Relaxed structures from a DFT study of Re on Zr's site in free-standing monolayer 1T-ZrSe2

They can include metastable forms and reference structures, such as a clean host or a free molecule. Learned potentials proposed many of the starting structures, and made any amorphous part.

A slab (ReSe72Zr35, charge -1, net moment 2 μB), relaxed in HSE06:
108
Lattice="22.7534 0 0 -11.3767 19.705 0 0 0 19" pbc="T T F"
Se 1.786 1.034 7.928
Se 20.969 1.03 7.922
Se 5.649 1.077 7.935
Se 9.469 1.083 7.935
Se 13.282 1.083 7.933
Se 17.102 1.075 7.931
Se 0.002 4.355 7.933
Se 3.755 4.357 7.941
Se 7.569 4.372 7.923
Se 11.377 4.374 7.921
Se 15.184 4.372 7.92
Se 19.001 4.356 7.936
Se 5.672 7.66 7.94
Se 9.476 7.666 7.924
Se 13.278 7.666 7.922
Se 17.082 7.661 7.937
Se 7.578 10.963 7.938
Se 11.376 10.964 7.921
Se 15.175 10.964 7.937
Se 9.48 14.274 7.934
Se 13.271 14.276 7.933
Se -7.606 17.529 7.928
Se -0.001 17.507 7.95
Se 3.807 17.508 7.949
Se 7.604 17.526 7.925
Se 11.373 17.645 7.925
Se -1.881 7.652 7.956
Se 1.883 7.651 7.958
Se 0 10.944 7.965
Se -3.785 10.951 7.954
Se 3.785 10.95 7.955
Se -5.691 14.249 7.954
Se -1.899 14.232 7.962
Se 1.897 14.231 7.962
Se 5.69 14.246 7.952
Se -3.811 17.51 7.953
Re -0.002 0.002 9.499
Zr 7.542 0.002 9.496
Zr 11.377 0 9.496
Zr 15.212 0 9.493
Zr 19.073 -0.001 9.494
Zr -1.835 3.181 9.5
Zr 1.84 3.188 9.504
Zr 5.648 3.261 9.471
Zr 9.468 3.278 9.478
Zr 13.285 3.276 9.476
Zr 17.106 3.261 9.465
Zr -3.768 6.529 9.501
Zr 0 6.523 9.534
Zr 3.771 6.532 9.504
Zr 7.571 6.562 9.481
Zr 11.378 6.569 9.474
Zr 15.184 6.562 9.478
Zr -1.898 9.837 9.523
Zr 1.897 9.838 9.523
Zr -5.688 9.851 9.5
Zr 5.689 9.852 9.501
Zr 9.48 9.866 9.478
Zr 13.274 9.868 9.477
Zr -3.805 13.144 9.521
Zr -0.001 13.136 9.526
Zr 3.804 13.144 9.52
Zr -7.606 13.176 9.498
Zr 7.604 13.174 9.5
Zr 11.377 13.183 9.468
Zr -5.729 16.444 9.528
Zr -1.909 16.429 9.519
Zr 1.907 16.429 9.517
Zr 5.726 16.443 9.525
Zr -9.54 16.521 9.497
Zr 9.535 16.516 9.495
Zr -7.698 19.703 9.499
Se 7.57 2.195 11.044
Se 11.378 2.198 11.043
Se 15.187 2.194 11.04
Se 5.687 5.456 11.048
Se 9.48 5.472 11.037
Se 13.276 5.472 11.036
Se 17.068 5.454 11.043
Se 7.593 8.755 11.048
Se 11.377 8.76 11.037
Se 15.161 8.754 11.046
Se 9.495 12.056 11.043
Se 13.258 12.054 11.043
Se 0.002 2.058 11.077
Se 3.773 2.176 11.07
Se 18.983 2.174 11.066
Se -1.895 5.428 11.064
Se 1.895 5.431 11.067
Se -3.799 8.743 11.063
Se 0 8.742 11.08
Se 3.799 8.744 11.066
Se -5.706 12.046 11.062
Se -1.902 12.04 11.078
Se 1.901 12.04 11.078
Se 5.705 12.046 11.063
Se -3.807 15.336 11.076
Se 0 15.333 11.075
Se 3.806 15.336 11.075
Se -7.623 15.35 11.062
Se 7.62 15.351 11.06
Se 11.376 15.352 11.066
Se -5.726 18.631 11.061
Se -1.907 18.624 11.059
Se 1.907 18.624 11.058
Se 5.726 18.63 11.056
Se -9.592 18.677 11.071
Se 9.589 18.674 11.068

A slab (ReSe72Zr35, charge -1, net moment 2 μB), relaxed in HSE06:
108
Lattice="22.7534 0 0 -11.3767 19.705 0 0 0 19" pbc="T T F"
Se 1.805 0.984 7.894
Se 5.668 1.071 7.91
Se 9.479 1.091 7.931
Se 13.283 1.094 7.946
Se 3.734 4.332 7.938
Se 7.569 4.37 7.918
Se 11.372 4.379 7.933
Se 15.17 4.38 7.943
Se 5.659 7.659 7.94
Se 9.471 7.671 7.922
Se 13.272 7.67 7.934
Se 17.072 7.657 7.947
Se -3.782 10.94 7.945
Se 7.575 10.978 7.94
Se 11.378 10.968 7.918
Se 15.174 10.954 7.933
Se -5.678 14.232 7.932
Se -1.882 14.225 7.946
Se 9.494 14.311 7.939
Se 13.286 14.264 7.911
Se -7.573 17.511 7.901
Se -3.785 17.508 7.931
Se 0.013 17.513 7.945
Se 11.429 17.645 7.888
Se 20.95 1.042 7.973
Se 17.091 1.094 7.958
Se -0.025 4.331 7.955
Se 18.977 4.36 7.96
Se -1.885 7.64 7.964
Se 1.871 7.638 7.959
Se 0.012 10.935 7.96
Se 3.785 10.953 7.956
Se 1.914 14.229 7.96
Se 5.698 14.269 7.959
Se 3.819 17.52 7.964
Se 7.615 17.564 7.956
Zr 5.627 3.266 9.449
Zr 11.363 13.2 9.447
Zr 7.563 0.003 9.484
Zr 11.377 0.001 9.498
Zr 15.191 -0.001 9.513
Zr 19.02 0.022 9.53
Zr 1.77 3.065 9.499
Zr 20.87 3.222 9.534
Zr 9.455 3.286 9.487
Zr 13.265 3.287 9.499
Zr 17.068 3.284 9.505
Zr 0.014 6.507 9.548
Zr 3.745 6.487 9.499
Zr -3.779 6.551 9.515
Zr 7.552 6.569 9.466
Zr 11.361 6.579 9.484
Zr 15.165 6.576 9.499
Zr -1.882 9.832 9.511
Zr 1.913 9.825 9.533
Zr -5.688 9.854 9.499
Zr 5.689 9.854 9.499
Zr 9.464 9.883 9.466
Zr 13.259 9.876 9.488
Zr -3.786 13.132 9.5
Zr 0.017 13.129 9.514
Zr 3.826 13.138 9.533
Zr -7.597 13.155 9.486
Zr 7.634 13.223 9.498
Zr -5.69 16.424 9.492
Zr -1.888 16.421 9.5
Zr 1.922 16.421 9.51
Zr -9.491 16.483 9.468
Zr 9.614 16.652 9.5
Zr -7.645 19.685 9.465
Re 11.37 19.695 9.5
Zr 5.75 16.441 9.551
Se 3.763 2.144 11.043
Se 7.559 2.188 11.034
Se 5.679 5.439 11.039
Se 9.463 5.478 11.039
Se 7.593 8.755 11.042
Se 11.366 8.773 11.039
Se 9.507 12.07 11.039
Se 13.262 12.068 11.034
Se -7.598 15.349 11.04
Se 11.403 15.377 11.043
Se -5.714 18.615 11.038
Se -9.573 18.664 11.025
Se -0.05 2.056 11.104
Se 11.365 2.195 11.053
Se 15.164 2.199 11.066
Se 18.951 2.197 11.097
Se -1.907 5.444 11.088
Se 1.884 5.399 11.059
Se 13.259 5.483 11.053
Se 17.055 5.475 11.067
Se 0 8.74 11.08
Se 3.803 8.73 11.058
Se -3.796 8.754 11.067
Se 15.16 8.768 11.054
Se -5.694 12.05 11.052
Se -1.894 12.038 11.065
Se 1.907 12.037 11.077
Se 5.72 12.05 11.058
Se -3.793 15.328 11.056
Se 0.006 15.329 11.065
Se 3.809 15.338 11.081
Se 7.646 15.377 11.059
Se -1.905 18.615 11.051
Se 1.899 18.618 11.066
Se 5.71 18.638 11.087
Se 9.565 18.722 11.112

A slab (ReSe72Zr35, charge -2, net moment 1 μB), relaxed in HSE06:
108
Lattice="22.7534 0 0 -11.3767 19.705 0 0 0 19" pbc="T T F"
Se 20.925 1.068 7.77
Se 7.562 4.367 7.843
Se 11.372 4.366 7.835
Se 15.179 4.369 7.824
Se 18.995 4.362 7.827
Se 9.466 7.666 7.836
Se 13.273 7.664 7.824
Se 17.079 7.665 7.831
Se 11.371 10.962 7.826
Se 15.177 10.959 7.832
Se 13.273 14.271 7.829
Se 11.383 17.594 7.782
Se 1.666 0.959 7.923
Se 5.636 1.065 7.857
Se 9.467 1.071 7.871
Se 13.293 1.066 7.872
Se 17.132 1.061 7.871
Se 3.74 4.349 7.86
Se -0.008 4.368 7.85
Se -1.873 7.664 7.866
Se 1.887 7.664 7.888
Se 5.659 7.664 7.873
Se -3.773 10.958 7.866
Se 0.016 10.958 7.901
Se 3.789 10.971 7.906
Se 7.569 10.98 7.875
Se -1.878 14.238 7.9
Se 1.917 14.243 7.927
Se -5.676 14.25 7.866
Se 5.699 14.275 7.926
Se 9.483 14.307 7.874
Se -7.596 17.514 7.85
Se -3.794 17.508 7.887
Se 0.021 17.501 7.904
Se 3.836 17.503 7.925
Se 7.613 17.532 7.898
Zr 1.807 3.153 9.39
Zr 17.118 3.232 9.357
Zr 20.896 3.177 9.421
Zr 5.633 3.253 9.385
Zr 9.468 3.273 9.394
Zr 13.296 3.263 9.383
Zr 3.768 6.536 9.434
Zr 18.977 6.528 9.392
Zr 7.566 6.565 9.393
Zr 11.379 6.57 9.378
Zr 15.186 6.554 9.38
Zr -1.89 9.841 9.441
Zr -5.687 9.853 9.402
Zr 5.705 9.886 9.438
Zr 9.473 9.885 9.385
Zr 13.267 9.874 9.379
Zr -3.797 13.146 9.441
Zr 11.359 13.211 9.361
Zr 15.14 13.17 9.393
Zr -5.727 16.441 9.45
Zr 13.203 16.513 9.425
Re 11.031 19.518 9.4
Zr -7.724 19.691 9.394
Zr -3.824 19.701 9.431
Zr 0.041 19.703 9.436
Zr 3.929 19.702 9.448
Zr 0.001 6.521 9.452
Zr 1.91 9.849 9.466
Zr 0.022 13.148 9.475
Zr 3.841 13.171 9.493
Zr 7.65 13.254 9.451
Zr -1.892 16.433 9.464
Zr 1.95 16.444 9.493
Zr 5.8 16.486 9.536
Zr 9.619 16.696 9.477
Zr 7.898 19.692 9.473
Se -0.068 1.989 10.929
Se 9.479 5.473 10.947
Se 13.276 5.476 10.939
Se 17.067 5.463 10.938
Se 11.38 8.759 10.94
Se 15.162 8.755 10.941
Se 13.265 12.05 10.94
Se -9.69 18.659 10.923
Se 3.748 2.164 10.964
Se 7.561 2.198 10.965
Se 11.381 2.21 10.966
Se 15.198 2.219 10.965
Se 18.986 2.209 10.991
Se -1.907 5.441 10.968
Se 1.878 5.404 10.98
Se 5.684 5.448 10.966
Se -3.803 8.742 10.964
Se -0.005 8.742 11.003
Se 3.801 8.732 10.998
Se 7.604 8.751 10.968
Se -5.708 12.04 10.964
Se -1.905 12.037 11.004
Se 1.904 12.036 11.029
Se 5.723 12.039 11.014
Se 9.52 12.052 10.968
Se -7.615 15.334 10.97
Se -3.807 15.33 11.003
Se -0.001 15.336 11.028
Se 11.407 15.339 10.993
Se 7.64 15.352 11.047
Se -5.755 18.63 10.979
Se -1.914 18.631 10.996
Se 1.912 18.642 11.012
Se 5.739 18.648 11.046
Se 3.81 15.337 11.054
Se 9.483 18.611 11.23

A slab (ReSe72Zr35, charge -2, net moment 1 μB), relaxed in HSE06:
108
Lattice="22.7534 0 0 -11.3767 19.705 0 0 0 19" pbc="T T F"
Se 1.845 1.057 7.771
Se 5.661 1.081 7.836
Se 9.479 1.089 7.846
Se 13.279 1.089 7.844
Se 17.099 1.08 7.833
Se 20.926 1.056 7.781
Se 7.575 4.379 7.834
Se 11.379 4.382 7.836
Se 15.183 4.38 7.832
Se 9.475 7.678 7.84
Se 13.283 7.679 7.84
Se 11.379 10.977 7.844
Se 3.736 4.343 7.874
Se 19.025 4.344 7.873
Se 0.002 4.354 7.9
Se -1.861 7.638 7.924
Se 1.866 7.637 7.925
Se 5.658 7.664 7.874
Se 17.101 7.665 7.874
Se -3.769 10.946 7.904
Se 0.002 10.932 7.923
Se 3.773 10.944 7.902
Se 7.574 10.976 7.871
Se 15.185 10.978 7.872
Se -5.682 14.247 7.889
Se -1.892 14.223 7.902
Se 1.896 14.223 7.901
Se 5.685 14.245 7.886
Se 9.482 14.297 7.858
Se 13.276 14.299 7.861
Se -7.587 17.535 7.855
Se -3.8 17.505 7.873
Se 0.002 17.505 7.874
Se 3.804 17.505 7.87
Se 7.591 17.533 7.852
Se 11.379 17.789 7.929
Zr 3.684 0.023 9.427
Zr 7.543 0.013 9.403
Zr 11.377 0.006 9.416
Zr 15.213 0.014 9.4
Zr 19.078 0.019 9.426
Re 0.015 0.401 9.399
Zr 5.618 3.27 9.369
Zr 9.462 3.285 9.394
Zr 13.297 3.285 9.392
Zr 17.142 3.268 9.364
Zr -3.721 6.46 9.448
Zr 3.723 6.458 9.449
Zr 7.556 6.563 9.388
Zr 11.379 6.572 9.387
Zr 15.203 6.564 9.387
Zr -5.665 9.827 9.435
Zr 5.668 9.824 9.435
Zr 9.477 9.874 9.396
Zr 13.282 9.875 9.395
Zr -7.597 13.178 9.435
Zr 7.598 13.172 9.43
Zr 11.38 13.203 9.384
Zr -1.906 16.428 9.446
Zr 1.909 16.428 9.445
Zr -9.545 16.565 9.395
Zr 9.542 16.554 9.395
Zr -1.724 3.033 9.474
Zr 1.731 3.027 9.473
Zr 0.003 6.448 9.538
Zr -1.889 9.801 9.489
Zr 1.892 9.802 9.489
Zr -3.799 13.134 9.466
Zr 0.001 13.119 9.474
Zr 3.803 13.133 9.462
Zr -5.726 16.449 9.456
Zr 5.727 16.45 9.451
Se 15.185 2.199 10.948
Se 9.482 5.481 10.949
Se 13.277 5.48 10.948
Se -9.619 18.774 10.932
Se 9.631 18.773 10.923
Se 3.796 2.164 10.996
Se 7.575 2.199 10.951
Se 11.38 2.204 10.955
Se 18.963 2.163 10.993
Se -1.901 5.42 11.046
Se 1.905 5.42 11.047
Se 5.699 5.443 10.97
Se 17.059 5.442 10.968
Se -3.808 8.736 11.011
Se 3.812 8.737 11.011
Se 7.6 8.752 10.969
Se 11.38 8.769 10.952
Se 15.157 8.752 10.968
Se -1.902 12.044 11.027
Se 1.907 12.044 11.026
Se -5.712 12.052 10.997
Se 5.716 12.053 10.995
Se 9.502 12.065 10.965
Se 13.255 12.065 10.966
Se -3.801 15.343 11.006
Se 0.003 15.341 11.006
Se 3.807 15.342 11.003
Se -7.633 15.38 10.983
Se 7.636 15.379 10.98
Se 11.378 15.381 10.966
Se -5.711 18.64 10.976
Se -1.903 18.632 10.975
Se 1.909 18.632 10.973
Se 5.716 18.639 10.972
Se 0.002 8.747 11.052
Se 0.002 2.195 11.229

A slab (ReSe72Zr35, net moment 3 μB), relaxed in rev-vdW-DF2:
108
Lattice="22.6628 0 0 -11.3314 19.6266 0 0 0 19" pbc="T T F"
Se 1.781 1.029 7.924
Se 20.88 1.029 7.926
Se 5.631 1.081 7.921
Se 9.433 1.089 7.923
Se 13.229 1.089 7.924
Se 17.032 1.081 7.923
Se 0 4.329 7.915
Se 3.751 4.337 7.922
Se 18.912 4.336 7.923
Se 7.544 4.356 7.923
Se 11.332 4.36 7.927
Se 15.119 4.355 7.924
Se -1.883 7.617 7.92
Se 1.882 7.618 7.92
Se 5.659 7.625 7.924
Se 9.442 7.633 7.927
Se 13.221 7.632 7.927
Se 17.003 7.625 7.924
Se -3.778 10.902 7.917
Se 0 10.898 7.916
Se 3.779 10.903 7.918
Se 7.557 10.913 7.924
Se 11.332 10.915 7.923
Se 15.105 10.912 7.923
Se -5.676 14.186 7.917
Se -1.893 14.178 7.914
Se 1.894 14.178 7.915
Se 5.675 14.187 7.919
Se 9.451 14.21 7.921
Se 13.211 14.21 7.92
Se -3.792 17.449 7.917
Se 0.001 17.448 7.917
Se 3.793 17.449 7.919
Se -7.582 17.462 7.912
Se 7.582 17.462 7.914
Se 11.331 17.57 7.925
Re 0.001 -0.001 9.497
Zr 3.715 -0.001 9.499
Zr 7.532 0 9.499
Zr 11.331 0 9.501
Zr 15.131 0 9.501
Zr 18.947 0.001 9.502
Zr -1.858 3.218 9.502
Zr 1.856 3.219 9.5
Zr 5.647 3.26 9.496
Zr 9.436 3.268 9.503
Zr 13.224 3.267 9.505
Zr 17.012 3.263 9.497
Zr -3.765 6.522 9.502
Zr 0 6.524 9.506
Zr 3.767 6.522 9.502
Zr 7.547 6.539 9.504
Zr 11.332 6.542 9.51
Zr 15.115 6.541 9.504
Zr -5.666 9.812 9.501
Zr -1.891 9.807 9.498
Zr 1.89 9.806 9.499
Zr 5.665 9.814 9.502
Zr 9.441 9.819 9.504
Zr 13.22 9.821 9.503
Zr -7.564 13.103 9.499
Zr -3.784 13.087 9.497
Zr 0 13.084 9.491
Zr 3.784 13.087 9.498
Zr 7.566 13.104 9.5
Zr 11.33 13.103 9.495
Zr -5.683 16.366 9.503
Zr -1.895 16.359 9.497
Zr 1.893 16.36 9.498
Zr 5.681 16.365 9.505
Zr 9.472 16.409 9.5
Zr 13.189 16.405 9.498
Se 0.001 2.056 11.074
Se 3.75 2.164 11.086
Se 7.538 2.178 11.082
Se 11.331 2.179 11.084
Se 15.124 2.179 11.084
Se 18.914 2.164 11.088
Se -1.88 5.417 11.08
Se 1.88 5.416 11.08
Se 5.656 5.439 11.083
Se 9.437 5.449 11.087
Se 13.224 5.45 11.087
Se 17.007 5.439 11.084
Se -3.774 8.714 11.079
Se 0 8.711 11.079
Se 3.774 8.714 11.079
Se 7.553 8.724 11.085
Se 11.331 8.729 11.086
Se 15.11 8.724 11.084
Se -5.672 12.002 11.077
Se -1.89 11.994 11.074
Se 1.889 11.994 11.075
Se 5.672 12.002 11.078
Se 9.448 12.009 11.082
Se 13.214 12.009 11.082
Se -7.58 15.29 11.077
Se -3.788 15.271 11.077
Se 0 15.266 11.074
Se 3.788 15.271 11.078
Se 7.58 15.29 11.079
Se 11.332 15.297 11.085
Se -5.701 18.545 11.077
Se -1.899 18.538 11.077
Se 1.898 18.538 11.078
Se 5.7 18.546 11.08
Se -9.551 18.598 11.072
Se 9.551 18.598 11.073

A slab (ReSe128Zr63, net moment 3 μB), relaxed in r2SCAN+rVV10:
192
Lattice="30.3431 0 0 -15.1715 26.2779 0 0 0 19" pbc="T T F"
Se 5.655 1.085 7.929
Se 9.468 1.085 7.925
Se 13.273 1.082 7.925
Se 17.075 1.082 7.93
Se 20.877 1.083 7.938
Se 24.686 1.083 7.941
Se -0.002 4.36 7.943
Se 3.763 4.36 7.936
Se 7.568 4.372 7.92
Se 11.37 4.371 7.908
Se 15.173 4.369 7.905
Se 18.975 4.369 7.913
Se 22.775 4.369 7.928
Se 26.578 4.358 7.942
Se 5.67 7.659 7.937
Se 9.468 7.662 7.912
Se 13.27 7.661 7.896
Se 17.074 7.66 7.896
Se 20.875 7.659 7.912
Se 24.673 7.655 7.937
Se 22.773 10.949 7.926
Se 7.57 10.952 7.934
Se 11.368 10.954 7.906
Se 15.171 10.953 7.893
Se 18.974 10.951 7.901
Se -5.677 14.237 7.948
Se 9.47 14.244 7.932
Se 13.269 14.246 7.907
Se 17.071 14.245 7.902
Se 20.871 14.242 7.919
Se -7.578 17.526 7.938
Se 11.373 17.538 7.931
Se 15.169 17.538 7.913
Se 18.966 17.537 7.919
Se -9.485 20.816 7.932
Se -5.687 20.804 7.948
Se 13.277 20.839 7.931
Se 17.06 20.84 7.923
Se -11.398 24.101 7.927
Se -7.597 24.087 7.935
Se -3.795 24.08 7.943
Se 11.394 24.101 7.94
Se 15.169 24.209 7.949
Se 1.791 1.038 7.951
Se 28.548 1.037 7.957
Se -1.887 7.655 7.954
Se 1.887 7.656 7.954
Se -3.781 10.947 7.954
Se 0.001 10.948 7.968
Se 3.782 10.95 7.96
Se -1.89 14.235 7.972
Se 1.893 14.236 7.977
Se 5.678 14.239 7.961
Se -3.785 17.519 7.964
Se 0.002 17.517 7.979
Se 3.789 17.52 7.976
Se 7.578 17.527 7.957
Se -1.893 20.798 7.965
Se 1.898 20.798 7.972
Se 5.69 20.804 7.966
Se 9.483 20.817 7.95
Se 0.003 24.077 7.951
Se 3.799 24.079 7.955
Se 7.597 24.086 7.953
Re 0 0 9.5
Zr 3.739 -0.001 9.495
Zr 7.562 0 9.493
Zr 11.369 0 9.494
Zr 15.172 0 9.499
Zr 18.974 0 9.505
Zr 22.781 0 9.509
Zr 26.603 0.001 9.507
Zr -1.87 3.239 9.508
Zr 1.869 3.24 9.504
Zr 5.67 3.273 9.487
Zr 9.471 3.281 9.478
Zr 13.271 3.283 9.473
Zr 17.071 3.283 9.477
Zr 20.87 3.281 9.488
Zr 24.671 3.275 9.496
Zr -3.781 6.548 9.509
Zr 0 6.549 9.523
Zr 3.782 6.549 9.507
Zr 7.577 6.562 9.484
Zr 11.374 6.567 9.465
Zr 15.172 6.568 9.457
Zr 18.969 6.567 9.467
Zr 22.766 6.563 9.487
Zr -5.685 9.846 9.503
Zr -1.895 9.843 9.527
Zr 1.895 9.843 9.529
Zr 5.685 9.846 9.509
Zr 9.479 9.852 9.478
Zr 13.274 9.855 9.457
Zr 17.069 9.855 9.455
Zr 20.864 9.852 9.473
Zr -7.586 13.139 9.494
Zr -3.793 13.135 9.525
Zr 0 13.134 9.541
Zr 3.793 13.135 9.534
Zr 7.586 13.139 9.507
Zr 11.379 13.142 9.476
Zr 15.172 13.144 9.46
Zr 18.964 13.143 9.467
Zr -9.487 16.432 9.487
Zr -5.693 16.426 9.516
Zr -1.898 16.423 9.541
Zr 1.897 16.423 9.547
Zr 5.693 16.426 9.533
Zr 9.487 16.432 9.504
Zr 13.276 16.434 9.478
Zr 17.066 16.435 9.471
Zr -11.39 19.729 9.487
Zr -7.595 19.715 9.505
Zr -3.798 19.711 9.526
Zr 0 19.71 9.541
Zr 3.797 19.711 9.54
Zr 7.595 19.715 9.526
Zr 11.391 19.729 9.501
Zr 15.171 19.729 9.48
Zr -13.302 23.037 9.492
Zr -9.501 23.004 9.501
Zr -5.7 22.997 9.508
Zr -1.9 22.995 9.52
Zr 1.899 22.995 9.527
Zr 5.699 22.997 9.526
Zr 9.5 23.004 9.52
Zr 13.3 23.039 9.499
Se 11.374 2.197 11.046
Se 15.17 2.201 11.047
Se 9.483 5.472 11.04
Se 13.276 5.479 11.029
Se 17.066 5.48 11.031
Se 20.859 5.476 11.045
Se 11.385 8.757 11.031
Se 15.172 8.76 11.02
Se 18.959 8.759 11.029
Se 13.281 12.041 11.028
Se 17.065 12.043 11.024
Se 20.85 12.041 11.042
Se 15.174 15.329 11.034
Se 18.955 15.329 11.039
Se 17.061 18.622 11.044
Se -13.376 25.24 11.044
Se 0.002 2.068 11.052
Se 3.776 2.176 11.064
Se 7.575 2.191 11.051
Se 18.967 2.199 11.055
Se 22.768 2.194 11.063
Se 26.569 2.178 11.073
Se -1.891 5.439 11.076
Se 1.892 5.437 11.074
Se 5.688 5.46 11.058
Se 24.655 5.463 11.063
Se -3.797 8.742 11.076
Se -0.001 8.74 11.089
Se 3.796 8.739 11.078
Se 7.593 8.75 11.055
Se 22.75 8.753 11.052
Se -5.701 12.036 11.071
Se -1.902 12.033 11.095
Se 1.899 12.032 11.099
Se 5.699 12.034 11.08
Se 9.494 12.038 11.051
Se -7.601 15.328 11.063
Se -3.804 15.326 11.091
Se -0.003 15.325 11.107
Se 3.8 15.325 11.102
Se 7.601 15.326 11.078
Se 11.392 15.328 11.05
Se -9.499 18.621 11.056
Se -5.704 18.618 11.08
Se -1.905 18.618 11.1
Se 1.899 18.618 11.107
Se 5.701 18.617 11.097
Se 9.502 18.621 11.073
Se 13.287 18.622 11.052
Se -11.405 21.919 11.056
Se -7.603 21.907 11.068
Se -3.804 21.908 11.082
Se -0.003 21.909 11.094
Se 3.8 21.908 11.095
Se 7.603 21.908 11.087
Se 11.409 21.92 11.07
Se 15.174 21.918 11.059
Se -9.515 25.193 11.059
Se -5.705 25.193 11.061
Se -1.903 25.195 11.068
Se 1.898 25.196 11.075
Se 5.703 25.195 11.077
Se 9.516 25.195 11.075
Se 13.381 25.241 11.05

A slab (ReSe72Zr35, charge -1, net moment 2 μB), relaxed in rev-vdW-DF2:
108
Lattice="22.6628 0 0 -11.3314 19.6266 0 0 0 19" pbc="T T F"
Se 1.781 1.001 7.875
Se 20.888 1.026 7.929
Se 5.63 1.067 7.902
Se 9.435 1.084 7.917
Se 13.233 1.086 7.926
Se 17.038 1.077 7.931
Se -0.009 4.315 7.918
Se 3.727 4.322 7.915
Se 18.918 4.333 7.932
Se 7.538 4.35 7.905
Se 11.33 4.36 7.92
Se 15.122 4.354 7.923
Se -1.876 7.61 7.937
Se 1.868 7.609 7.932
Se 5.643 7.625 7.92
Se 9.438 7.636 7.912
Se 13.221 7.635 7.921
Se 17.008 7.624 7.927
Se -3.772 10.9 7.925
Se 0.007 10.892 7.932
Se 3.771 10.906 7.93
Se 7.549 10.926 7.921
Se 11.333 10.924 7.908
Se 15.11 10.913 7.919
Se -5.668 14.186 7.918
Se -1.886 14.173 7.924
Se 1.902 14.174 7.932
Se 5.676 14.203 7.932
Se 9.452 14.237 7.917
Se 13.222 14.217 7.904
Se -3.788 17.441 7.917
Se 0.006 17.443 7.923
Se 3.804 17.446 7.935
Se -7.571 17.456 7.887
Se 7.59 17.478 7.919
Se 11.356 17.587 7.881
Re 0.005 0.008 9.5
Zr 7.519 0.002 9.49
Zr 11.331 0 9.5
Zr 18.975 0.008 9.52
Zr 1.794 3.109 9.501
Zr 5.61 3.25 9.463
Zr 20.811 3.19 9.519
Zr 9.421 3.268 9.492
Zr 13.221 3.267 9.498
Zr 17.02 3.257 9.498
Zr -3.757 6.512 9.511
Zr 0.01 6.485 9.538
Zr 3.74 6.477 9.5
Zr 7.528 6.539 9.478
Zr 11.323 6.547 9.496
Zr 15.114 6.542 9.499
Zr -5.666 9.813 9.501
Zr -1.882 9.794 9.509
Zr 1.899 9.789 9.523
Zr 5.664 9.812 9.501
Zr 9.431 9.835 9.479
Zr 13.213 9.833 9.494
Zr -7.573 13.114 9.493
Zr -3.782 13.085 9.504
Zr 0.009 13.079 9.506
Zr 3.803 13.086 9.523
Zr 7.59 13.146 9.501
Zr 11.322 13.14 9.465
Zr -9.482 16.436 9.48
Zr -5.692 16.37 9.504
Zr -1.893 16.359 9.503
Zr 1.908 16.359 9.508
Zr 5.718 16.375 9.537
Zr 9.533 16.514 9.501
Zr -7.645 19.618 9.482
Zr 3.813 19.625 9.509
Se -0.024 2.043 11.125
Se 3.742 2.149 11.082
Se 7.528 2.18 11.065
Se 11.326 2.183 11.078
Se 15.12 2.185 11.084
Se 18.903 2.171 11.113
Se -1.891 5.409 11.099
Se 1.879 5.388 11.085
Se 5.655 5.422 11.068
Se 16.999 5.44 11.085
Se 9.429 5.451 11.07
Se 13.217 5.453 11.078
Se -3.778 8.713 11.085
Se -0.001 8.703 11.096
Se 3.782 8.7 11.081
Se 7.56 8.719 11.072
Se 11.324 8.734 11.071
Se 15.104 8.726 11.079
Se -5.676 12.003 11.076
Se -1.889 11.992 11.082
Se 1.893 11.991 11.09
Se 5.687 12 11.081
Se 9.463 12.017 11.07
Se 13.207 12.017 11.067
Se -7.586 15.294 11.07
Se -3.79 15.273 11.08
Se 0.002 15.267 11.081
Se 3.794 15.276 11.095
Se 7.605 15.304 11.084
Se 11.342 15.312 11.083
Se -5.707 18.55 11.069
Se -1.902 18.541 11.075
Se 1.896 18.542 11.083
Se -9.556 18.602 11.072
Se 5.701 18.559 11.097
Se 9.553 18.628 11.12
